Relaxed structures from a DFT study of an adlayer of atomic Mo on Si-terminated tetragonal MoSi2(112)

They can include metastable forms and reference structures, such as a clean host or a free molecule. Learned potentials proposed many of the starting structures, and made any amorphous part.

A slab (Mo40Si60), relaxed in rev-vdW-DF2 with the first 48 atoms held:
100
Lattice="12.8556 0 0 -3.222 9.6417 0 0 0 25" pbc="T T F"
Si 3.178 3.18 6
Si 9.606 3.18 6
Si -0.039 6.394 6
Si 6.389 6.394 6
Si 3.172 9.608 6
Si 9.6 9.608 6
Si 5.609 2.397 6.673
Si 12.036 2.397 6.673
Si 2.392 5.611 6.673
Si 8.82 5.611 6.673
Si -0.825 8.825 6.673
Si 5.603 8.825 6.673
Mo 1.581 1.583 7.321
Mo 8.009 1.583 7.321
Mo 4.793 4.797 7.321
Mo 11.22 4.797 7.321
Mo 1.576 8.011 7.321
Mo 8.004 8.011 7.321
Si 3.982 0.769 7.968
Si 10.41 0.769 7.968
Si 0.765 3.983 7.968
Si 7.193 3.983 7.968
Si 3.977 7.197 7.968
Si 10.404 7.197 7.968
Si 3.196 3.199 8.641
Si 9.624 3.199 8.641
Si -0.02 6.413 8.641
Si 6.407 6.413 8.641
Si 3.191 9.627 8.641
Si 9.619 9.627 8.641
Mo 5.597 2.385 9.289
Mo 12.024 2.385 9.289
Mo 2.38 5.599 9.289
Mo 8.808 5.599 9.289
Mo -0.836 8.813 9.289
Mo 5.591 8.813 9.289
Si 1.57 1.571 9.937
Si 7.997 1.571 9.937
Si 4.781 4.785 9.937
Si 11.209 4.785 9.937
Si 1.564 7.999 9.937
Si 7.992 7.999 9.937
Si 4 0.787 10.609
Si 10.428 0.787 10.609
Si 0.784 4.001 10.609
Si 7.212 4.001 10.609
Si 3.995 7.215 10.609
Si 10.423 7.215 10.609
Mo 6.398 6.402 11.249
Mo 3.206 3.187 11.292
Mo 9.608 3.183 11.289
Mo -0.034 6.406 11.285
Mo 3.178 9.616 11.264
Mo 9.61 9.622 11.27
Si 5.596 2.386 11.928
Si 8.817 5.595 11.862
Si -0.824 8.812 11.87
Si 5.587 8.819 11.93
Si 12.004 2.371 12.018
Si 2.365 5.582 11.964
Si 8 8.04 12.524
Si 1.593 1.637 12.566
Si 8.012 1.571 12.586
Si -1.588 4.786 12.613
Si 4.787 4.803 12.585
Si 1.584 8.001 12.56
Mo 4.016 0.784 13.206
Mo 0.793 4.007 13.233
Mo 7.219 4.004 13.22
Mo 3.997 7.205 13.196
Mo 10.419 7.226 13.18
Mo 10.383 0.759 13.312
Si 0.032 0.003 13.837
Si 9.602 3.215 13.896
Si 6.417 6.417 13.851
Si 3.168 9.613 13.923
Si 3.196 3.259 14.053
Si 0.031 6.339 14.092
Si 8.832 5.648 14.425
Si -0.732 8.82 14.409
Si 5.562 8.746 14.571
Si 5.687 2.54 14.668
Si 2.501 5.669 14.726
Mo 1.742 1.467 15.072
Mo 11.083 4.907 15.147
Mo 4.933 4.966 15.146
Mo 8.024 8.004 15.081
Mo 1.608 8.096 15.102
Mo 8.006 1.499 15.158
Si -0.299 2.882 15.26
Mo -2.394 7.47 15.83
Mo 4.12 0.882 15.897
Mo 7.465 4.043 15.967
Mo 4.016 7.422 16.018
Mo 12.338 0.535 16.228
Mo 10.266 2.493 16.232
Mo 6.322 6.756 16.547
Mo 9.848 0.202 16.607
Mo 8.74 5.758 16.906
Mo -0.728 9.078 16.881

A slab (Mo40Si60), relaxed in rev-vdW-DF2 with the first 48 atoms held:
100
Lattice="12.8556 0 0 -3.222 9.6417 0 0 0 25" pbc="T T F"
Si 3.178 3.18 6
Si 9.606 3.18 6
Si -0.039 6.394 6
Si 6.389 6.394 6
Si 3.172 9.608 6
Si 9.6 9.608 6
Si 5.609 2.397 6.673
Si 12.036 2.397 6.673
Si 2.392 5.611 6.673
Si 8.82 5.611 6.673
Si -0.825 8.825 6.673
Si 5.603 8.825 6.673
Mo 1.581 1.583 7.321
Mo 8.009 1.583 7.321
Mo 4.793 4.797 7.321
Mo 11.22 4.797 7.321
Mo 1.576 8.011 7.321
Mo 8.004 8.011 7.321
Si 3.982 0.769 7.968
Si 10.41 0.769 7.968
Si 0.765 3.983 7.968
Si 7.193 3.983 7.968
Si 3.977 7.197 7.968
Si 10.404 7.197 7.968
Si 3.196 3.199 8.641
Si 9.624 3.199 8.641
Si -0.02 6.413 8.641
Si 6.407 6.413 8.641
Si 3.191 9.627 8.641
Si 9.619 9.627 8.641
Mo 5.597 2.385 9.289
Mo 12.024 2.385 9.289
Mo 2.38 5.599 9.289
Mo 8.808 5.599 9.289
Mo -0.836 8.813 9.289
Mo 5.591 8.813 9.289
Si 1.57 1.571 9.937
Si 7.997 1.571 9.937
Si 4.781 4.785 9.937
Si 11.209 4.785 9.937
Si 1.564 7.999 9.937
Si 7.992 7.999 9.937
Si 4 0.787 10.609
Si 10.428 0.787 10.609
Si 0.784 4.001 10.609
Si 7.212 4.001 10.609
Si 3.995 7.215 10.609
Si 10.423 7.215 10.609
Mo 3.195 3.198 11.277
Mo 9.613 3.184 11.301
Mo -0.035 6.389 11.293
Mo 6.396 6.396 11.281
Mo 3.172 9.62 11.276
Mo 9.605 9.627 11.261
Si -0.847 8.804 11.82
Si 5.555 8.814 11.92
Si 5.605 2.419 11.96
Si 12.037 2.382 11.975
Si 2.364 5.572 11.986
Si 8.801 5.567 11.957
Si 8.028 8.047 12.519
Si 1.595 1.632 12.597
Si 7.973 1.621 12.594
Si 4.81 4.774 12.607
Si 1.585 8.001 12.578
Si -1.591 4.79 12.656
Mo 4.01 0.793 13.077
Mo 10.376 0.758 13.168
Mo 10.413 7.235 13.179
Mo 0.804 3.973 13.284
Mo 7.262 4.021 13.347
Mo 3.987 7.246 13.251
Si 6.369 6.47 13.819
Si -0.007 0.076 13.883
Si 9.742 3.139 13.875
Si 6.394 0.02 13.974
Si 3.211 3.219 14.037
Si -0.005 6.358 14.044
Si -0.658 8.856 14.246
Si 8.878 5.823 14.549
Si 5.608 8.872 14.61
Si 2.331 5.696 14.745
Mo 8.036 1.605 15.13
Mo 4.741 4.969 15.11
Mo 8.087 8.198 15.11
Mo 1.797 1.33 15.188
Mo 1.501 8.133 15.162
Mo 4.75 1.527 15.341
Mo 11.139 4.867 15.252
Si -0.269 2.771 15.356
Mo 10.526 1.274 15.701
Mo -1.903 7.575 15.933
Si 6.425 3.337 15.987
Mo 4.096 7.245 15.983
Mo 8.87 3.948 16.147
Mo 6.861 5.931 16.267
Mo 12.752 0.054 16.522
Mo 0.069 9.613 16.706
Mo 6.211 8.213 16.943
Mo 9.228 6.548 17.092

A slab (Mo40Si60), relaxed in rev-vdW-DF2 with the first 48 atoms held:
100
Lattice="12.8556 0 0 -3.222 9.6417 0 0 0 25" pbc="T T F"
Si 3.178 3.18 6
Si 9.606 3.18 6
Si -0.039 6.394 6
Si 6.389 6.394 6
Si 3.172 9.608 6
Si 9.6 9.608 6
Si 5.609 2.397 6.673
Si 12.036 2.397 6.673
Si 2.392 5.611 6.673
Si 8.82 5.611 6.673
Si -0.825 8.825 6.673
Si 5.603 8.825 6.673
Mo 1.581 1.583 7.321
Mo 8.009 1.583 7.321
Mo 4.793 4.797 7.321
Mo 11.22 4.797 7.321
Mo 1.576 8.011 7.321
Mo 8.004 8.011 7.321
Si 3.982 0.769 7.968
Si 10.41 0.769 7.968
Si 0.765 3.983 7.968
Si 7.193 3.983 7.968
Si 3.977 7.197 7.968
Si 10.404 7.197 7.968
Si 3.196 3.199 8.641
Si 9.624 3.199 8.641
Si -0.02 6.413 8.641
Si 6.407 6.413 8.641
Si 3.191 9.627 8.641
Si 9.619 9.627 8.641
Mo 5.597 2.385 9.289
Mo 12.024 2.385 9.289
Mo 2.38 5.599 9.289
Mo 8.808 5.599 9.289
Mo -0.836 8.813 9.289
Mo 5.591 8.813 9.289
Si 1.57 1.571 9.937
Si 7.997 1.571 9.937
Si 4.781 4.785 9.937
Si 11.209 4.785 9.937
Si 1.564 7.999 9.937
Si 7.992 7.999 9.937
Si 4 0.787 10.609
Si 10.428 0.787 10.609
Si 0.784 4.001 10.609
Si 7.212 4.001 10.609
Si 3.995 7.215 10.609
Si 10.423 7.215 10.609
Mo 6.392 6.411 11.249
Mo 3.178 3.195 11.267
Mo 9.627 3.18 11.27
Mo -0.029 6.399 11.274
Mo 3.179 9.605 11.284
Mo 9.613 9.631 11.274
Si 5.577 2.348 11.93
Si 2.367 5.614 11.939
Si 8.814 5.576 11.944
Si 12.016 2.384 11.957
Si -0.842 8.823 11.995
Si 5.599 8.795 11.964
Si 4.811 4.837 12.53
Si 1.606 1.568 12.583
Si 8.061 1.576 12.554
Si 11.207 4.817 12.616
Si 1.565 8.039 12.591
Si 8.031 8.03 12.58
Mo 7.185 3.961 13.099
Mo -2.418 7.249 13.119
Mo 10.433 0.775 13.229
Mo 3.989 7.218 13.249
Mo 4.016 0.793 13.304
Mo 0.811 4.026 13.256
Si 3.187 3.267 13.817
Si 6.611 6.357 13.825
Si -0.039 6.445 13.945
Si 3.277 9.59 13.876
Si 12.827 0.034 14.004
Si 9.688 3.253 13.99
Si 5.694 2.492 14.534
Si 11.984 2.408 14.685
Si 2.397 5.639 14.668
Si 5.686 8.893 14.784
Mo 1.57 1.735 15.106
Mo -1.527 4.823 15.126
Mo 4.946 4.898 15.093
Mo 8.051 7.938 15.107
Mo 1.56 8.056 15.113
Mo 8.021 1.73 15.177
Mo -1.524 8.167 15.201
Mo 7.997 4.681 15.477
Mo 0.842 3.922 15.998
Si 3.262 0.194 16.118
Si 9.739 6.454 16.074
Mo 3.881 7.427 16.086
Mo 5.75 0.554 16.274
Mo 3.75 2.738 16.263
Mo 6.249 6.718 16.377
Mo 6.649 3.2 16.842
Mo 3.003 4.885 17.006
Mo 4.68 9.555 17.077

A slab (Mo42Si60), relaxed in rev-vdW-DF2 with the first 48 atoms held:
102
Lattice="12.8556 0 0 -3.222 9.6417 0 0 0 25" pbc="T T F"
Si 3.178 3.18 6
Si 9.606 3.18 6
Si -0.039 6.394 6
Si 6.389 6.394 6
Si 3.172 9.608 6
Si 9.6 9.608 6
Si 5.609 2.397 6.673
Si 12.036 2.397 6.673
Si 2.392 5.611 6.673
Si 8.82 5.611 6.673
Si -0.825 8.825 6.673
Si 5.603 8.825 6.673
Mo 1.581 1.583 7.321
Mo 8.009 1.583 7.321
Mo 4.793 4.797 7.321
Mo 11.22 4.797 7.321
Mo 1.576 8.011 7.321
Mo 8.004 8.011 7.321
Si 3.982 0.769 7.968
Si 10.41 0.769 7.968
Si 0.765 3.983 7.968
Si 7.193 3.983 7.968
Si 3.977 7.197 7.968
Si 10.404 7.197 7.968
Si 3.196 3.199 8.641
Si 9.624 3.199 8.641
Si -0.02 6.413 8.641
Si 6.407 6.413 8.641
Si 3.191 9.627 8.641
Si 9.619 9.627 8.641
Mo 5.597 2.385 9.289
Mo 12.024 2.385 9.289
Mo 2.38 5.599 9.289
Mo 8.808 5.599 9.289
Mo -0.836 8.813 9.289
Mo 5.591 8.813 9.289
Si 1.57 1.571 9.937
Si 7.997 1.571 9.937
Si 4.781 4.785 9.937
Si 11.209 4.785 9.937
Si 1.564 7.999 9.937
Si 7.992 7.999 9.937
Si 4 0.787 10.609
Si 10.428 0.787 10.609
Si 0.784 4.001 10.609
Si 7.212 4.001 10.609
Si 3.995 7.215 10.609
Si 10.423 7.215 10.609
Mo 3.197 3.193 11.272
Mo 9.612 3.189 11.281
Mo -0.046 6.411 11.297
Mo 6.401 6.39 11.289
Mo 3.173 9.614 11.258
Mo 9.617 9.617 11.266
Si 5.598 2.408 11.883
Si 8.817 5.581 11.918
Si -0.836 8.813 11.885
Si 5.574 8.798 11.89
Si 12.031 2.387 11.958
Si 2.35 5.584 11.979
Si 8 1.589 12.526
Si 1.569 1.638 12.575
Si -1.6 4.789 12.643
Si 4.795 4.793 12.585
Si 1.563 8.006 12.608
Si 8.039 8.025 12.552
Mo 10.38 0.748 13.148
Mo 4.035 0.808 13.178
Mo 0.782 4.01 13.241
Mo 3.992 7.223 13.234
Mo 10.405 7.228 13.214
Mo 7.239 4.003 13.292
Si -0.024 0.113 13.923
Si 9.739 3.12 13.859
Si 3.156 3.258 13.942
Si 6.363 6.398 13.894
Si 3.181 9.604 13.918
Si 0 6.329 14.116
Si 5.645 2.39 14.441
Si -0.709 8.931 14.427
Si 5.687 8.839 14.487
Si 8.811 5.8 14.574
Si 2.384 5.689 14.755
Mo 1.746 1.528 15.101
Mo 8.002 1.571 15.093
Mo 4.807 4.783 15.159
Mo 11.097 4.775 15.212
Mo 1.611 8.165 15.191
Mo 8.125 8.176 15.161
Si -0.252 2.867 15.52
Mo 10.558 1.26 15.681
Mo -1.908 7.282 15.877
Mo 4.129 7.281 15.944
Mo 4.137 1.135 16.048
Mo 8.722 3.905 16.144
Mo 6.793 6.155 16.42
Mo 12.756 0.276 16.53
Mo 6.412 0.249 16.595
Mo 6.418 3.377 16.603
Mo 5.665 8.787 16.911
Mo -0.725 9.249 16.945
Mo 9.119 6.39 17.165

A slab (Mo42Si60), relaxed in rev-vdW-DF2 with the first 48 atoms held:
102
Lattice="12.8556 0 0 -3.222 9.6417 0 0 0 25" pbc="T T F"
Si 3.178 3.18 6
Si 9.606 3.18 6
Si -0.039 6.394 6
Si 6.389 6.394 6
Si 3.172 9.608 6
Si 9.6 9.608 6
Si 5.609 2.397 6.673
Si 12.036 2.397 6.673
Si 2.392 5.611 6.673
Si 8.82 5.611 6.673
Si -0.825 8.825 6.673
Si 5.603 8.825 6.673
Mo 1.581 1.583 7.321
Mo 8.009 1.583 7.321
Mo 4.793 4.797 7.321
Mo 11.22 4.797 7.321
Mo 1.576 8.011 7.321
Mo 8.004 8.011 7.321
Si 3.982 0.769 7.968
Si 10.41 0.769 7.968
Si 0.765 3.983 7.968
Si 7.193 3.983 7.968
Si 3.977 7.197 7.968
Si 10.404 7.197 7.968
Si 3.196 3.199 8.641
Si 9.624 3.199 8.641
Si -0.02 6.413 8.641
Si 6.407 6.413 8.641
Si 3.191 9.627 8.641
Si 9.619 9.627 8.641
Mo 5.597 2.385 9.289
Mo 12.024 2.385 9.289
Mo 2.38 5.599 9.289
Mo 8.808 5.599 9.289
Mo -0.836 8.813 9.289
Mo 5.591 8.813 9.289
Si 1.57 1.571 9.937
Si 7.997 1.571 9.937
Si 4.781 4.785 9.937
Si 11.209 4.785 9.937
Si 1.564 7.999 9.937
Si 7.992 7.999 9.937
Si 4 0.787 10.609
Si 10.428 0.787 10.609
Si 0.784 4.001 10.609
Si 7.212 4.001 10.609
Si 3.995 7.215 10.609
Si 10.423 7.215 10.609
Mo 3.192 3.2 11.277
Mo 9.617 3.184 11.293
Mo -0.043 6.4 11.293
Mo 6.403 6.399 11.282
Mo 3.176 9.611 11.257
Mo 9.613 9.623 11.26
Si 5.602 2.401 11.857
Si 8.823 5.592 11.911
Si -0.827 8.809 11.863
Si 5.568 8.805 11.921
Si 12.028 2.38 11.962
Si 2.352 5.582 11.98
Si 7.994 1.58 12.55
Si 8.034 8.044 12.529
Si 1.591 1.631 12.585
Si 4.781 4.802 12.589
Si 1.569 8.002 12.588
Si 11.248 4.777 12.656
Mo 4.029 0.806 13.158
Mo 10.378 0.757 13.182
Mo 7.25 4.017 13.247
Mo 3.991 7.224 13.243
Mo 10.411 7.221 13.198
Mo 0.775 3.987 13.253
Si 6.358 6.428 13.842
Si 0.035 0.051 13.869
Si 9.669 3.125 13.896
Si 3.126 9.591 13.933
Si 3.132 3.227 14.043
Si -0.032 6.315 14.084
Si 5.613 2.571 14.357
Si -0.697 8.906 14.363
Si 8.862 5.78 14.569
Si 5.62 8.867 14.626
Si 2.392 5.703 14.731
Mo 1.74 1.428 15.147
Mo 7.83 1.569 15.138
Mo 8.124 8.195 15.102
Si -0.41 2.654 15.188
Mo 4.797 4.838 15.152
Mo 11.09 4.817 15.235
Mo 1.535 8.128 15.184
Mo 10.414 1.292 15.759
Mo -1.944 7.409 15.918
Mo 4.305 1.294 16.005
Mo 4.133 7.295 16.058
Mo 8.693 3.887 16.187
Mo 6.842 5.979 16.319
Mo 12.639 0.093 16.491
Mo 6.518 3.167 16.735
Mo 3.097 9.529 16.657
Mo -0.274 9.386 16.931
Mo 6.142 8.253 16.995
Mo 9.156 6.505 17.157

A slab (Mo46Si60), relaxed in rev-vdW-DF2 with the first 48 atoms held:
106
Lattice="12.8556 0 0 -3.222 9.6417 0 0 0 25" pbc="T T F"
Si 3.178 3.18 6
Si 9.606 3.18 6
Si -0.039 6.394 6
Si 6.389 6.394 6
Si 3.172 9.608 6
Si 9.6 9.608 6
Si 5.609 2.397 6.673
Si 12.036 2.397 6.673
Si 2.392 5.611 6.673
Si 8.82 5.611 6.673
Si -0.825 8.825 6.673
Si 5.603 8.825 6.673
Mo 1.581 1.583 7.321
Mo 8.009 1.583 7.321
Mo 4.793 4.797 7.321
Mo 11.22 4.797 7.321
Mo 1.576 8.011 7.321
Mo 8.004 8.011 7.321
Si 3.982 0.769 7.968
Si 10.41 0.769 7.968
Si 0.765 3.983 7.968
Si 7.193 3.983 7.968
Si 3.977 7.197 7.968
Si 10.404 7.197 7.968
Si 3.196 3.199 8.641
Si 9.624 3.199 8.641
Si -0.02 6.413 8.641
Si 6.407 6.413 8.641
Si 3.191 9.627 8.641
Si 9.619 9.627 8.641
Mo 5.597 2.385 9.289
Mo 12.024 2.385 9.289
Mo 2.38 5.599 9.289
Mo 8.808 5.599 9.289
Mo -0.836 8.813 9.289
Mo 5.591 8.813 9.289
Si 1.57 1.571 9.937
Si 7.997 1.571 9.937
Si 4.781 4.785 9.937
Si 11.209 4.785 9.937
Si 1.564 7.999 9.937
Si 7.992 7.999 9.937
Si 4 0.787 10.609
Si 10.428 0.787 10.609
Si 0.784 4.001 10.609
Si 7.212 4.001 10.609
Si 3.995 7.215 10.609
Si 10.423 7.215 10.609
Mo 3.184 3.187 11.263
Mo 9.62 3.198 11.267
Mo -0.033 6.399 11.27
Mo 6.399 6.41 11.28
Mo 3.178 9.608 11.258
Mo 9.607 9.615 11.266
Si 5.589 2.378 11.9
Si 12.021 2.374 11.94
Si 2.376 5.583 11.924
Si 8.802 5.598 11.95
Si -0.839 8.801 11.928
Si 5.578 8.806 11.94
Si 8.003 1.6 12.507
Si 1.599 1.585 12.557
Si 4.809 4.788 12.566
Si 11.247 4.802 12.56
Si 1.582 8.013 12.578
Si 8.008 8.042 12.57
Mo 4.009 0.772 13.22
Mo 10.412 0.805 13.244
Mo 0.791 3.985 13.244
Mo 7.202 4.012 13.221
Mo 4 7.211 13.245
Mo 10.425 7.218 13.258
Si 3.178 3.187 13.942
Si 9.665 3.201 13.854
Si 0.019 6.386 13.892
Si 6.382 6.443 13.889
Si -3.197 9.618 13.884
Si 3.139 9.59 13.962
Si 5.578 2.432 14.477
Si 2.375 5.56 14.6
Si 8.865 5.692 14.627
Si 12.009 2.347 14.721
Si -0.831 8.732 14.705
Si 5.589 8.841 14.681
Mo 7.996 1.638 15.02
Mo 1.678 1.552 15.124
Mo -1.529 4.815 15.131
Mo 4.776 4.811 15.156
Mo 1.628 7.952 15.188
Mo 8.07 8.136 15.152
Mo 4.158 0.708 16.076
Mo 4.129 7.18 16.053
Mo 10.166 0.975 16.167
Mo 0.824 3.852 16.179
Mo 10.348 7.227 16.21
Mo 8.855 3.773 16.27
Mo 6.899 5.799 16.339
Mo 12.615 0.446 16.53
Mo 6.799 0.111 16.582
Mo -0.111 6.593 16.552
Mo 3.533 3.048 16.68
Mo 6.084 2.778 16.811
Mo 11.088 3.094 17.095
Mo 2.226 5.529 17.074
Mo 6.241 8.053 17.082
Mo -1.278 9.195 17.15

A slab (Mo46Si60), relaxed in rev-vdW-DF2 with the first 48 atoms held:
106
Lattice="12.8556 0 0 -3.222 9.6417 0 0 0 25" pbc="T T F"
Si 3.178 3.18 6
Si 9.606 3.18 6
Si -0.039 6.394 6
Si 6.389 6.394 6
Si 3.172 9.608 6
Si 9.6 9.608 6
Si 5.609 2.397 6.673
Si 12.036 2.397 6.673
Si 2.392 5.611 6.673
Si 8.82 5.611 6.673
Si -0.825 8.825 6.673
Si 5.603 8.825 6.673
Mo 1.581 1.583 7.321
Mo 8.009 1.583 7.321
Mo 4.793 4.797 7.321
Mo 11.22 4.797 7.321
Mo 1.576 8.011 7.321
Mo 8.004 8.011 7.321
Si 3.982 0.769 7.968
Si 10.41 0.769 7.968
Si 0.765 3.983 7.968
Si 7.193 3.983 7.968
Si 3.977 7.197 7.968
Si 10.404 7.197 7.968
Si 3.196 3.199 8.641
Si 9.624 3.199 8.641
Si -0.02 6.413 8.641
Si 6.407 6.413 8.641
Si 3.191 9.627 8.641
Si 9.619 9.627 8.641
Mo 5.597 2.385 9.289
Mo 12.024 2.385 9.289
Mo 2.38 5.599 9.289
Mo 8.808 5.599 9.289
Mo -0.836 8.813 9.289
Mo 5.591 8.813 9.289
Si 1.57 1.571 9.937
Si 7.997 1.571 9.937
Si 4.781 4.785 9.937
Si 11.209 4.785 9.937
Si 1.564 7.999 9.937
Si 7.992 7.999 9.937
Si 4 0.787 10.609
Si 10.428 0.787 10.609
Si 0.784 4.001 10.609
Si 7.212 4.001 10.609
Si 3.995 7.215 10.609
Si 10.423 7.215 10.609
Mo 3.185 3.193 11.263
Mo 9.607 3.183 11.299
Mo -0.028 6.392 11.272
Mo 6.398 6.41 11.275
Mo 3.175 9.617 11.294
Mo 9.613 9.617 11.27
Si 5.607 2.401 11.894
Si 12.023 2.371 11.926
Si 2.366 5.586 11.912
Si 8.799 5.594 11.937
Si -0.829 8.808 11.884
Si 5.579 8.816 11.931
Si 1.594 1.581 12.573
Si 7.992 1.585 12.609
Si 4.805 4.804 12.555
Si 11.231 4.803 12.553
Si 1.581 8.003 12.575
Si 8.02 8.036 12.569
Mo 4.011 0.807 13.163
Mo 10.433 0.79 13.231
Mo 0.771 3.969 13.238
Mo 3.979 7.218 13.227
Mo 10.439 7.212 13.188
Mo 7.202 4.016 13.276
Si 9.611 3.119 13.924
Si 3.163 3.213 13.931
Si 6.382 6.476 13.859
Si 9.627 9.624 13.95
Si -0.028 6.365 13.954
Si 3.132 9.553 14.036
Si 5.557 2.527 14.495
Si -0.624 8.881 14.463
Si 2.364 5.555 14.557
Si 5.609 8.915 14.637
Si 12.044 2.382 14.667
Si 8.893 5.782 14.657
Mo -1.616 4.852 15.137
Mo 4.767 4.914 15.127
Mo 7.981 8.124 15.147
Mo 1.75 1.525 15.175
Mo 7.836 1.612 15.205
Mo 1.546 7.856 15.224
Mo -2.372 7.817 15.922
Mo 4.494 0.784 15.963
Mo 4.073 7.311 15.958
Mo 10.336 0.99 16.097
Mo 0.851 3.849 16.149
Mo 8.786 3.77 16.268
Mo 6.864 5.955 16.363
Mo 3.692 3.008 16.584
Mo -0.182 0.842 16.701
Mo 6.324 3.226 16.795
Mo -0.162 6.376 16.786
Mo 2.325 5.6 17.036
Mo -0.439 8.984 17.031
Mo 11.411 3.26 17.136
Mo 6.084 8.229 17.076
Mo 9.561 5.956 17.18

A slab (Mo46Si60), relaxed in rev-vdW-DF2 with the first 48 atoms held:
106
Lattice="12.8556 0 0 -3.222 9.6417 0 0 0 25" pbc="T T F"
Si 3.178 3.18 6
Si 9.606 3.18 6
Si -0.039 6.394 6
Si 6.389 6.394 6
Si 3.172 9.608 6
Si 9.6 9.608 6
Si 5.609 2.397 6.673
Si 12.036 2.397 6.673
Si 2.392 5.611 6.673
Si 8.82 5.611 6.673
Si -0.825 8.825 6.673
Si 5.603 8.825 6.673
Mo 1.581 1.583 7.321
Mo 8.009 1.583 7.321
Mo 4.793 4.797 7.321
Mo 11.22 4.797 7.321
Mo 1.576 8.011 7.321
Mo 8.004 8.011 7.321
Si 3.982 0.769 7.968
Si 10.41 0.769 7.968
Si 0.765 3.983 7.968
Si 7.193 3.983 7.968
Si 3.977 7.197 7.968
Si 10.404 7.197 7.968
Si 3.196 3.199 8.641
Si 9.624 3.199 8.641
Si -0.02 6.413 8.641
Si 6.407 6.413 8.641
Si 3.191 9.627 8.641
Si 9.619 9.627 8.641
Mo 5.597 2.385 9.289
Mo 12.024 2.385 9.289
Mo 2.38 5.599 9.289
Mo 8.808 5.599 9.289
Mo -0.836 8.813 9.289
Mo 5.591 8.813 9.289
Si 1.57 1.571 9.937
Si 7.997 1.571 9.937
Si 4.781 4.785 9.937
Si 11.209 4.785 9.937
Si 1.564 7.999 9.937
Si 7.992 7.999 9.937
Si 4 0.787 10.609
Si 10.428 0.787 10.609
Si 0.784 4.001 10.609
Si 7.212 4.001 10.609
Si 3.995 7.215 10.609
Si 10.423 7.215 10.609
Mo 3.183 9.614 11.245
Mo 3.188 3.192 11.264
Mo 9.614 3.192 11.265
Mo -0.022 6.392 11.264
Mo 6.398 6.416 11.305
Mo 9.606 9.613 11.273
Si 5.6 2.406 11.895
Si 12.034 2.38 11.919
Si 2.374 5.582 11.943
Si -0.842 8.797 11.879
Si 5.586 8.822 11.902
Si 8.795 5.59 11.998
Si 8 1.621 12.516
Si 4.797 4.807 12.547
Si 1.595 8.013 12.546
Si 1.599 1.569 12.562
Si 11.215 4.817 12.557
Si 8.02 8.027 12.637
Mo 4.007 0.77 13.163
Mo 10.417 0.807 13.199
Mo 0.804 3.972 13.23
Mo 4 7.22 13.244
Mo 10.439 7.225 13.248
Mo 7.169 3.979 13.273
Si 3.141 3.213 13.889
Si 9.655 3.197 13.867
Si 0.017 6.377 13.92
Si 6.407 6.501 13.909
Si 3.182 9.615 13.858
Si 9.555 9.632 13.936
Si -0.65 8.771 14.399
Si 5.554 2.365 14.478
Si 5.581 8.96 14.52
Si -0.743 2.377 14.618
Si 2.339 5.608 14.807
Mo 7.916 1.64 15.072
Mo -1.501 4.746 15.063
Mo 4.807 4.837 15.095
Mo 1.669 8.06 15.142
Mo 1.623 1.481 15.164
Si 9.321 6.192 15.307
Mo 7.88 8.25 15.276
Mo 4.175 7.301 15.994
Mo 10.304 1.244 16.05
Mo -2.321 8.384 16.149
Mo 1.002 3.838 16.193
Mo 8.938 3.872 16.236
Mo 7 5.793 16.229
Mo 3.831 2.44 16.315
Mo 5.969 0.487 16.45
Mo 0.121 6.258 16.64
Mo 6.475 3.251 16.666
Mo -0.051 9.16 16.812
Mo -0.222 1.13 16.857
Mo 5.131 9.27 16.972
Mo 3.18 4.683 17.11
Mo 11.56 3.674 17.426
Mo 10.74 5.965 17.502
